Relaxed structures: Ag3In with Fe on 7 of 15 Ag sites

The cell and atoms relaxed within their starting symmetry. The learned potential PET-MAD chose the sites of any additives.

The crystal (Ag8Fe7In5), relaxed in r2SCAN:
{"group": "Cm", "cell": {"a": 16.442, "b": 5.803, "c": 7.116, "beta": 101.65}, "sites": [["Ag", "2a", 0.3029, 0, 0.1944], ["Ag", "2a", 0.4866, 0, 0.007], ["Ag", "4b", 0.0512, 0.2492, 0.7027], ["Ag", "4b", 0.1497, 0.2506, 0.0821], ["Ag", "4b", 0.4535, 0.2576, 0.331], ["Fe", "2a", 0.1189, 0, 0.4095], ["Fe", "2a", 0.2186, 0.5, 0.7548], ["Fe", "2a", 0.3742, 0.5, 0.6173], ["Fe", "4b", 0.249, 0.2572, 0.4931], ["Fe", "4b", 0.3456, 0.2892, 0.8945], ["In", "2a", 0.1051, 0.5, 0.3951], ["In", "2a", 0.2092, 0, 0.7846], ["In", "2a", 0.3003, 0.5, 0.2021], ["In", "2a", 0.3899, 0, 0.6196], ["In", "2a", 0.4963, 0.5, 0.0089]]}
